Relaxed structures from a DFT study of these cases:
- tricarbonyl(1,3-cyclohexadiene)ruthenium adsorbed on bare W(110)
- the reaction Ru(chd)(CO)3 → Ru(chd)(CO)2* + CO* (Ru(chd)(CO)3 = tricarbonyl(1,3-cyclohexadiene)ruthenium) on bare W(110)
- the reaction Ru(chd)(CO)3 → C9H7O3Ru* + H* (by C-H scission; Ru(chd)(CO)3 = tricarbonyl(1,3-cyclohexadiene)ruthenium) on bare W(110)

They can include metastable forms and reference structures, such as a clean host or a free molecule. Learned potentials proposed many of the starting structures, and made any amorphous part.

A slab (C9H8O3RuW64), relaxed in r2SCAN+rVV10 with the first 32 atoms held:
85
Lattice="10.9511 0 0 -3.6504 10.3248 0 0 0 27.5" pbc="T T F"
W 0.913 1.291 6
W 3.65 1.291 6
W 6.388 1.291 6
W 9.126 1.291 6
W 0 3.872 6
W 2.738 3.872 6
W 5.476 3.872 6
W 8.213 3.872 6
W -0.913 6.453 6
W 1.825 6.453 6
W 4.563 6.453 6
W 7.301 6.453 6
W -1.825 9.034 6
W 0.913 9.034 6
W 3.65 9.034 6
W 6.388 9.034 6
W 0 0 8.235
W 2.738 0 8.235
W 5.476 0 8.235
W 8.213 0 8.235
W -0.913 2.581 8.235
W 1.825 2.581 8.235
W 4.563 2.581 8.235
W 7.301 2.581 8.235
W -1.825 5.162 8.235
W 0.913 5.162 8.235
W 3.65 5.162 8.235
W 6.388 5.162 8.235
W -2.738 7.744 8.235
W 0 7.744 8.235
W 2.738 7.744 8.235
W 5.476 7.744 8.235
W 6.416 1.317 10.448
W 8.233 3.89 10.446
W -0.922 6.427 10.446
W 0.896 8.999 10.444
W 0.933 1.281 10.491
W 3.643 1.295 10.49
W 9.131 1.307 10.471
W 0.018 3.859 10.48
W 2.752 3.857 10.49
W 5.485 3.876 10.486
W 1.816 6.443 10.475
W 4.537 6.463 10.483
W 7.283 6.464 10.473
W -1.827 9.022 10.486
W 3.649 9.035 10.532
W 6.366 9.058 10.486
W 5.415 0.045 12.545
W 7.347 2.622 12.638
W 10.038 2.568 12.621
W -1.823 5.161 12.595
W 0.927 5.164 12.624
W 3.66 5.17 12.627
W 6.39 5.18 12.613
W -0.021 7.684 12.643
W 8.192 7.733 12.609
W 7.303 10.312 12.63
W 1.887 2.538 12.659
W 4.573 2.624 12.745
W 5.517 7.703 12.708
W -0.945 10.294 12.74
W 8.235 0.039 12.825
W 2.685 7.72 12.798
C 6.569 1.095 14.03
C 1.185 8.908 14.051
C 4.455 8.695 14.302
O 6.128 2.334 14.388
O -0.143 8.912 14.375
O 5.292 7.904 14.846
Ru 2.806 9.642 14.956
H 4.696 1.153 16.276
H 3.282 7.289 16.548
H 0.783 7.452 16.543
C 5.182 0.227 16.571
C 2.76 8.227 16.717
H -0.307 9.475 16.741
C 6.564 0.299 16.895
H 7.119 1.228 16.941
C 3.568 9.361 16.991
H 4.644 9.29 17.093
C 1.336 8.13 17.198
C 0.664 9.509 17.232
H 1.334 7.668 18.193
H 0.486 9.826 18.266

A slab (C9H8O3RuW64), relaxed in r2SCAN+rVV10 with the first 32 atoms held:
85
Lattice="10.9511 0 0 -3.6504 10.3248 0 0 0 27.5" pbc="T T F"
W 0.913 1.291 6
W 3.65 1.291 6
W 6.388 1.291 6
W 9.126 1.291 6
W 0 3.872 6
W 2.738 3.872 6
W 5.476 3.872 6
W 8.213 3.872 6
W -0.913 6.453 6
W 1.825 6.453 6
W 4.563 6.453 6
W 7.301 6.453 6
W -1.825 9.034 6
W 0.913 9.034 6
W 3.65 9.034 6
W 6.388 9.034 6
W 0 0 8.235
W 2.738 0 8.235
W 5.476 0 8.235
W 8.213 0 8.235
W -0.913 2.581 8.235
W 1.825 2.581 8.235
W 4.563 2.581 8.235
W 7.301 2.581 8.235
W -1.825 5.162 8.235
W 0.913 5.162 8.235
W 3.65 5.162 8.235
W 6.388 5.162 8.235
W -2.738 7.744 8.235
W 0 7.744 8.235
W 2.738 7.744 8.235
W 5.476 7.744 8.235
W 0.924 1.315 10.446
W 2.717 3.854 10.446
W 4.536 6.425 10.444
W 6.404 9.07 10.449
W 3.667 1.278 10.473
W 6.418 1.278 10.486
W 9.14 1.3 10.471
W -0.018 3.885 10.48
W 5.465 3.866 10.485
W 8.198 3.887 10.491
W 1.819 6.441 10.475
W 7.307 6.448 10.49
W -0.932 6.462 10.491
W -1.824 9.044 10.487
W 0.931 9.013 10.484
W 3.652 9.033 10.532
W 5.539 7.7 12.544
W 2.754 0.007 12.613
W 0.024 0.058 12.639
W 1.824 2.583 12.595
W 4.561 2.557 12.61
W 7.288 2.578 12.63
W 10.027 2.577 12.621
W 3.602 5.123 12.643
W 0.909 5.177 12.624
W 0.004 7.755 12.627
W 5.424 0.026 12.709
W 6.371 5.121 12.74
W 9.064 5.206 12.659
W -2.702 7.767 12.745
W 8.244 0.033 12.824
W 2.734 7.687 12.799
C 6.143 9.14 14.03
C 4.356 6.666 14.051
C 3.059 9.67 14.301
O 4.801 5.415 14.375
O 7.458 9.139 14.388
O 2.038 10.201 14.846
Ru 4.506 8.439 14.956
H 6.83 7.4 16.28
H 3.127 5.797 16.542
C 5.794 7.545 16.573
H 2.131 8.094 16.552
H 5.398 5.451 16.737
C 3.19 7.919 16.719
C 5.395 8.871 16.895
H 6.082 9.707 16.939
C 3.985 9.062 16.991
H 3.556 10.051 17.09
C 5.104 6.377 17.23
C 3.579 6.545 17.197
H 3.145 6.385 18.193
H 5.463 6.312 18.265

A slab (C9H8O3RuW64), relaxed in r2SCAN+rVV10 with the first 32 atoms held:
85
Lattice="10.9511 0 0 -3.6504 10.3248 0 0 0 27.5" pbc="T T F"
W 0.913 1.291 6
W 3.65 1.291 6
W 6.388 1.291 6
W 9.126 1.291 6
W 0 3.872 6
W 2.738 3.872 6
W 5.476 3.872 6
W 8.213 3.872 6
W -0.913 6.453 6
W 1.825 6.453 6
W 4.563 6.453 6
W 7.301 6.453 6
W -1.825 9.034 6
W 0.913 9.034 6
W 3.65 9.034 6
W 6.388 9.034 6
W 0 0 8.235
W 2.738 0 8.235
W 5.476 0 8.235
W 8.213 0 8.235
W -0.913 2.581 8.235
W 1.825 2.581 8.235
W 4.563 2.581 8.235
W 7.301 2.581 8.235
W -1.825 5.162 8.235
W 0.913 5.162 8.235
W 3.65 5.162 8.235
W 6.388 5.162 8.235
W -2.738 7.744 8.235
W 0 7.744 8.235
W 2.738 7.744 8.235
W 5.476 7.744 8.235
W 8.23 3.885 10.45
W 0.901 8.996 10.441
W 0.915 1.29 10.477
W 3.65 1.291 10.482
W 6.401 1.295 10.482
W 9.122 1.311 10.468
W 0.015 3.87 10.48
W 2.755 3.863 10.481
W 5.485 3.864 10.492
W -0.922 6.442 10.458
W 1.813 6.453 10.487
W 4.549 6.457 10.475
W 7.291 6.461 10.47
W -1.826 9.018 10.474
W 3.655 9.036 10.515
W 6.368 9.056 10.485
W 2.695 0.032 12.624
W 10.938 0.02 12.625
W 1.87 2.578 12.65
W 10.022 2.584 12.626
W 0.932 5.142 12.614
W -1.824 5.165 12.602
W 3.674 5.159 12.627
W 6.397 5.18 12.611
W -2.722 7.756 12.62
W 1.706 10.3 12.603
W 7.347 2.611 12.661
W -0.027 7.728 12.725
W 2.753 7.724 12.747
W 5.556 7.701 12.699
W 8.225 0.024 12.814
W 4.57 2.606 12.756
C 6.467 1.057 14.015
C 1.449 8.438 14.319
C 4.65 8.843 14.346
O 6.087 2.319 14.384
O 0.323 8.028 14.774
O 5.444 7.989 14.838
Ru 2.899 9.616 14.995
H 4.57 0.927 16.271
C 5.203 0.108 16.602
H 3.789 7.482 16.744
H 6.974 1.417 16.805
C 6.57 0.413 16.85
H 1.304 7.253 16.907
C 3.137 8.341 16.873
H -0.077 9.087 16.919
C 3.765 9.601 17.014
H 4.842 9.708 17.059
C 1.771 8.079 17.445
C 0.881 9.328 17.377
H 0.665 9.705 18.384
H 1.895 7.741 18.481

A slab (C9H8O3RuW64), relaxed in r2SCAN+rVV10 with the first 32 atoms held:
85
Lattice="10.9511 0 0 -3.6504 10.3248 0 0 0 27.5" pbc="T T F"
W 0.913 1.291 6
W 3.65 1.291 6
W 6.388 1.291 6
W 9.126 1.291 6
W 0 3.872 6
W 2.738 3.872 6
W 5.476 3.872 6
W 8.213 3.872 6
W -0.913 6.453 6
W 1.825 6.453 6
W 4.563 6.453 6
W 7.301 6.453 6
W -1.825 9.034 6
W 0.913 9.034 6
W 3.65 9.034 6
W 6.388 9.034 6
W 0 0 8.235
W 2.738 0 8.235
W 5.476 0 8.235
W 8.213 0 8.235
W -0.913 2.581 8.235
W 1.825 2.581 8.235
W 4.563 2.581 8.235
W 7.301 2.581 8.235
W -1.825 5.162 8.235
W 0.913 5.162 8.235
W 3.65 5.162 8.235
W 6.388 5.162 8.235
W -2.738 7.744 8.235
W 0 7.744 8.235
W 2.738 7.744 8.235
W 5.476 7.744 8.235
W 2.735 3.9 10.45
W -0.879 6.479 10.437
W 0.9 1.299 10.49
W 3.626 1.313 10.494
W 6.378 1.269 10.455
W 9.12 1.275 10.477
W 8.203 3.85 10.471
W 0.003 3.875 10.492
W 5.49 3.859 10.507
W 4.586 6.443 10.483
W 7.308 6.44 10.488
W 1.828 6.478 10.47
W -1.81 9.039 10.494
W 3.656 9.027 10.475
W 6.384 9.029 10.467
W 0.911 9.057 10.467
W 5.458 0.001 12.615
W 4.521 2.569 12.618
W 3.656 5.134 12.62
W -1.795 5.218 12.614
W 2.761 7.743 12.609
W 5.49 7.701 12.638
W 8.172 7.725 12.593
W 4.568 10.319 12.631
W 10.904 0 12.69
W 7.305 2.531 12.691
W 9.973 2.519 12.723
W 0.952 5.168 12.68
W 0.031 7.738 12.738
W -0.893 10.261 12.68
W 1.786 2.595 12.753
W 6.373 5.129 12.757
C 1.394 1.177 14.044
C 8.591 3.772 14.037
C -0.307 6.111 14.278
O 7.254 3.765 14.403
O 1.286 0.026 14.582
O -0.292 7.29 14.785
Ru -0.599 4.293 14.887
H 2.109 4.089 16.031
H 10.167 1.335 16.205
C 1.103 3.856 16.363
H 1.491 1.748 16.478
H 8.4 3.086 16.616
C 9.464 3.292 16.668
C 0.276 4.93 16.764
H 0.621 5.955 16.801
C -0.6 2.108 16.958
C 0.882 2.498 16.979
C -1.106 4.627 16.969
H -1.823 5.404 17.198
H 10.049 1.669 17.918
H 1.243 2.547 18.015

A slab (C9H8O3RuW64), relaxed in r2SCAN+rVV10 with the first 32 atoms held:
85
Lattice="10.9511 0 0 -3.6504 10.3248 0 0 0 27.5" pbc="T T F"
W 0.913 1.291 6
W 3.65 1.291 6
W 6.388 1.291 6
W 9.126 1.291 6
W 0 3.872 6
W 2.738 3.872 6
W 5.476 3.872 6
W 8.213 3.872 6
W -0.913 6.453 6
W 1.825 6.453 6
W 4.563 6.453 6
W 7.301 6.453 6
W -1.825 9.034 6
W 0.913 9.034 6
W 3.65 9.034 6
W 6.388 9.034 6
W 0 0 8.235
W 2.738 0 8.235
W 5.476 0 8.235
W 8.213 0 8.235
W -0.913 2.581 8.235
W 1.825 2.581 8.235
W 4.563 2.581 8.235
W 7.301 2.581 8.235
W -1.825 5.162 8.235
W 0.913 5.162 8.235
W 3.65 5.162 8.235
W 6.388 5.162 8.235
W -2.738 7.744 8.235
W 0 7.744 8.235
W 2.738 7.744 8.235
W 5.476 7.744 8.235
W 0.908 1.278 10.452
W 3.656 1.294 10.498
W 6.388 1.307 10.459
W 9.127 1.291 10.476
W -0.011 3.857 10.471
W 2.728 3.878 10.481
W 5.457 3.891 10.499
W 8.201 3.868 10.465
W -0.912 6.429 10.47
W 7.316 6.436 10.495
W 1.844 6.456 10.476
W 4.569 6.475 10.451
W -1.817 9.023 10.483
W 0.923 9.04 10.473
W 6.393 9.03 10.471
W 3.645 9.065 10.469
W 2.686 0.002 12.615
W 8.211 0 12.61
W 4.596 2.574 12.631
W 7.288 2.587 12.622
W 10.025 2.56 12.603
W 0.911 5.133 12.634
W 6.385 5.179 12.645
W 2.815 7.739 12.647
W 5.465 7.731 12.629
W 8.19 7.77 12.637
W 7.294 10.307 12.628
W 1.797 2.555 12.72
W -0.021 7.767 12.678
W -1.816 5.153 12.771
W 3.621 5.153 12.803
W 1.828 10.323 12.764
C 2.946 3.839 14.137
C 1.374 8.631 14.181
C -0.24 5.842 14.271
O 1.442 9.813 14.742
O -1.352 5.543 14.828
Ru 1.507 6.723 14.792
O 2.43 2.966 14.865
H 4.203 7.235 15.861
C 3.193 7.213 16.259
H 3.2 5.021 16.388
C 2.639 5.936 16.52
H 3.002 9.323 16.496
C 1.243 5.907 16.786
H -0.492 7.17 16.761
C 0.594 7.177 16.756
H 0.709 4.968 16.872
H 0.773 9.286 17.039
C 2.761 8.418 17.053
C 1.262 8.375 17.382
H 3.363 8.447 17.97
H 1.103 8.323 18.466

A slab (C9H8O3RuW64), relaxed in r2SCAN+rVV10 with the first 32 atoms held:
85
Lattice="10.9511 0 0 -3.6504 10.3248 0 0 0 27.5" pbc="T T F"
W 0.913 1.291 6
W 3.65 1.291 6
W 6.388 1.291 6
W 9.126 1.291 6
W 0 3.872 6
W 2.738 3.872 6
W 5.476 3.872 6
W 8.213 3.872 6
W -0.913 6.453 6
W 1.825 6.453 6
W 4.563 6.453 6
W 7.301 6.453 6
W -1.825 9.034 6
W 0.913 9.034 6
W 3.65 9.034 6
W 6.388 9.034 6
W 0 0 8.235
W 2.738 0 8.235
W 5.476 0 8.235
W 8.213 0 8.235
W -0.913 2.581 8.235
W 1.825 2.581 8.235
W 4.563 2.581 8.235
W 7.301 2.581 8.235
W -1.825 5.162 8.235
W 0.913 5.162 8.235
W 3.65 5.162 8.235
W 6.388 5.162 8.235
W -2.738 7.744 8.235
W 0 7.744 8.235
W 2.738 7.744 8.235
W 5.476 7.744 8.235
W 6.409 1.308 10.446
W 8.202 3.847 10.446
W -0.928 6.417 10.448
W 0.94 9.062 10.444
W 0.929 1.275 10.491
W 3.661 1.296 10.486
W 9.144 1.277 10.48
W -0.014 3.862 10.471
W 2.708 3.885 10.486
W 5.459 3.885 10.473
W 7.3 6.443 10.486
W 1.824 6.454 10.532
W 4.544 6.474 10.484
W -1.832 9.04 10.49
W 3.657 9.046 10.475
W 6.407 9.026 10.49
W -0.063 7.788 12.545
W 5.525 0.039 12.643
W -0.9 2.586 12.621
W 1.838 2.583 12.63
W 4.565 2.605 12.609
W 7.303 2.579 12.595
W 9.103 5.105 12.639
W 6.372 5.155 12.613
W 5.472 7.732 12.627
W 4.567 10.311 12.624
W 2.756 0.042 12.741
W 3.702 5.137 12.708
W 8.177 7.72 12.745
W -3.588 10.281 12.659
W 0.881 5.129 12.824
W 2.743 7.801 12.798
C -0.667 6.346 14.029
C 1.116 8.822 14.05
C 2.415 5.813 14.302
O -1.982 6.35 14.387
O 0.674 10.074 14.375
O 3.438 5.284 14.846
Ru 0.97 7.049 14.955
H -1.35 8.094 16.275
H 3.345 7.386 16.551
C -0.316 7.945 16.57
H 2.359 9.686 16.556
C 2.287 7.564 16.718
H 0.088 10.037 16.738
H -0.612 5.784 16.937
C 0.079 6.617 16.893
C 1.487 6.422 16.989
H 1.914 5.432 17.09
C 1.901 8.936 17.204
C 0.377 9.11 17.231
H 2.331 9.087 18.202
H 0.014 9.175 18.264

A slab (C9H8O3RuW64), relaxed in r2SCAN+rVV10 with the first 32 atoms held:
85
Lattice="10.9511 0 0 -3.6504 10.3248 0 0 0 27.5" pbc="T T F"
W 0.913 1.291 6
W 3.65 1.291 6
W 6.388 1.291 6
W 9.126 1.291 6
W 0 3.872 6
W 2.738 3.872 6
W 5.476 3.872 6
W 8.213 3.872 6
W -0.913 6.453 6
W 1.825 6.453 6
W 4.563 6.453 6
W 7.301 6.453 6
W -1.825 9.034 6
W 0.913 9.034 6
W 3.65 9.034 6
W 6.388 9.034 6
W 0 0 8.235
W 2.738 0 8.235
W 5.476 0 8.235
W 8.213 0 8.235
W -0.913 2.581 8.235
W 1.825 2.581 8.235
W 4.563 2.581 8.235
W 7.301 2.581 8.235
W -1.825 5.162 8.235
W 0.913 5.162 8.235
W 3.65 5.162 8.235
W 6.388 5.162 8.235
W -2.738 7.744 8.235
W 0 7.744 8.235
W 2.738 7.744 8.235
W 5.476 7.744 8.235
W -0.882 6.482 10.443
W 0.891 1.296 10.477
W 3.62 1.307 10.494
W 6.374 1.271 10.452
W 9.106 1.281 10.463
W 0.001 3.866 10.493
W 2.728 3.884 10.472
W 5.488 3.856 10.508
W 8.199 3.857 10.468
W 4.587 6.437 10.482
W 7.304 6.446 10.491
W 1.83 6.478 10.462
W -1.805 9.034 10.493
W 3.66 9.024 10.478
W 6.394 9.026 10.477
W 0.917 9.052 10.46
W 5.469 0.002 12.599
W 10.916 0.003 12.63
W 4.521 2.575 12.636
W -1.794 5.248 12.603
W 3.674 5.162 12.625
W 2.77 7.747 12.604
W 8.174 7.762 12.631
W -0.937 10.322 12.646
W 4.555 10.314 12.622
W 7.302 2.53 12.682
W 10.001 2.493 12.688
W 0.984 5.181 12.653
W 5.501 7.702 12.656
W 0.027 7.756 12.75
W 1.775 2.588 12.817
W 6.391 5.141 12.756
C 8.661 3.708 13.987
C -0.219 6.08 14.249
C 2.734 1.812 14.403
O 7.34 3.788 14.387
Ru -0.436 4.177 14.753
O -0.276 7.244 14.788
O 3.157 1.458 15.448
H 2.218 4.005 15.996
H 0.722 2.047 16.333
C 1.203 4.191 16.328
C 0.364 3.057 16.488
H 8.529 4.956 16.629
H 1.428 6.292 16.609
H 9.199 2.539 16.67
C -1.017 3.334 16.673
C -1.364 4.718 16.684
C 0.995 5.443 17.141
H -0.765 6.714 17.162
C -0.491 5.695 17.432
H 1.565 5.342 18.073
H -0.698 5.586 18.504

A slab (C9H8O3RuW64), relaxed in r2SCAN+rVV10 with the first 32 atoms held:
85
Lattice="10.9511 0 0 -3.6504 10.3248 0 0 0 27.5" pbc="T T F"
W 0.913 1.291 6
W 3.65 1.291 6
W 6.388 1.291 6
W 9.126 1.291 6
W 0 3.872 6
W 2.738 3.872 6
W 5.476 3.872 6
W 8.213 3.872 6
W -0.913 6.453 6
W 1.825 6.453 6
W 4.563 6.453 6
W 7.301 6.453 6
W -1.825 9.034 6
W 0.913 9.034 6
W 3.65 9.034 6
W 6.388 9.034 6
W 0 0 8.235
W 2.738 0 8.235
W 5.476 0 8.235
W 8.213 0 8.235
W -0.913 2.581 8.235
W 1.825 2.581 8.235
W 4.563 2.581 8.235
W 7.301 2.581 8.235
W -1.825 5.162 8.235
W 0.913 5.162 8.235
W 3.65 5.162 8.235
W 6.388 5.162 8.235
W -2.738 7.744 8.235
W 0 7.744 8.235
W 2.738 7.744 8.235
W 5.476 7.744 8.235
W 6.421 1.316 10.443
W 0.898 8.999 10.442
W 0.931 1.282 10.49
W 3.651 1.291 10.493
W 9.132 1.303 10.473
W 0.016 3.86 10.481
W 2.751 3.857 10.49
W 5.484 3.877 10.484
W 8.232 3.895 10.45
W -0.926 6.429 10.451
W 1.815 6.442 10.472
W 4.535 6.463 10.482
W 7.281 6.467 10.473
W -1.827 9.024 10.485
W 3.653 9.032 10.536
W 6.367 9.059 10.484
W 5.413 0.03 12.55
W 7.339 2.627 12.635
W 10.037 2.558 12.642
W 0.932 5.174 12.646
W 3.654 5.151 12.628
W 6.386 5.184 12.614
W 9.105 5.176 12.602
W -0.024 7.688 12.642
W 8.19 7.739 12.611
W -3.644 10.322 12.63
W 1.922 2.509 12.656
W 5.507 7.712 12.708
W 8.235 0.049 12.825
W 4.584 2.621 12.751
W 2.694 7.709 12.795
W -0.95 10.288 12.756
H -0.521 4.243 13.671
C 6.575 1.066 13.983
C 1.083 9.009 14.002
C 4.319 8.6 14.232
O 6.135 2.304 14.384
O -0.214 8.928 14.406
O 5.23 7.913 14.828
Ru 2.756 9.631 15.044
H 4.309 1.018 16.338
H 1.682 7.271 16.519
C 5.023 0.268 16.659
H 6.663 1.671 16.682
H -0.063 9.009 16.741
C 6.357 0.644 16.844
C 1.953 8.295 16.753
H 4.066 7.839 16.853
C 3.304 8.602 16.941
C 3.707 9.97 17.03
H 4.75 10.234 17.133
C 0.891 9.269 17.194
H 0.754 9.273 18.286

A slab (C9H8O3RuW64), relaxed in r2SCAN+rVV10 with the first 32 atoms held:
85
Lattice="10.9511 0 0 -3.6504 10.3248 0 0 0 27.5" pbc="T T F"
W 0.913 1.291 6
W 3.65 1.291 6
W 6.388 1.291 6
W 9.126 1.291 6
W 0 3.872 6
W 2.738 3.872 6
W 5.476 3.872 6
W 8.213 3.872 6
W -0.913 6.453 6
W 1.825 6.453 6
W 4.563 6.453 6
W 7.301 6.453 6
W -1.825 9.034 6
W 0.913 9.034 6
W 3.65 9.034 6
W 6.388 9.034 6
W 0 0 8.235
W 2.738 0 8.235
W 5.476 0 8.235
W 8.213 0 8.235
W -0.913 2.581 8.235
W 1.825 2.581 8.235
W 4.563 2.581 8.235
W 7.301 2.581 8.235
W -1.825 5.162 8.235
W 0.913 5.162 8.235
W 3.65 5.162 8.235
W 6.388 5.162 8.235
W -2.738 7.744 8.235
W 0 7.744 8.235
W 2.738 7.744 8.235
W 5.476 7.744 8.235
W 6.408 9.077 10.439
W 0.926 1.3 10.467
W 3.664 1.274 10.486
W 6.382 1.271 10.464
W 9.132 1.312 10.474
W 2.726 3.848 10.457
W -0.006 3.872 10.477
W 5.476 3.872 10.513
W 8.201 3.902 10.459
W 1.818 6.429 10.469
W 4.556 6.436 10.47
W -0.921 6.455 10.476
W 7.288 6.459 10.483
W -1.826 9.049 10.491
W 0.925 9.02 10.491
W 3.652 9.022 10.485
W 8.187 0.065 12.643
W 4.555 2.512 12.634
W -0.901 2.607 12.602
W 1.837 2.565 12.62
W 0.911 5.148 12.621
W 9.085 5.177 12.63
W -2.702 7.723 12.626
W 0.01 7.727 12.647
W 5.554 7.812 12.605
W -0.888 10.3 12.642
W 7.273 2.608 12.727
W 3.599 5.143 12.673
W 2.676 7.681 12.714
W 1.852 10.277 12.708
W 0.008 0.024 12.762
W 6.366 5.177 12.755
C 4.32 6.786 13.983
C 5.776 9.593 14.24
O 4.813 5.55 14.374
C 7.285 2.512 14.745
Ru 4.062 8.697 14.732
O 6.882 9.943 14.798
H 1.3 8.151 15.666
O 7.281 2.444 15.9
C 2.298 8.176 16.092
H 2.509 6.063 16.25
H 5.917 0.048 16.252
C 2.828 9.457 16.395
C 4.872 8.232 16.735
H 5.955 8.256 16.805
C 4.205 9.49 16.752
H 8.372 0.109 16.879
H 4.72 6.112 16.899
C 2.714 6.947 16.859
C 4.195 6.994 17.265
H 2.071 6.864 17.745
H 4.295 6.986 18.357
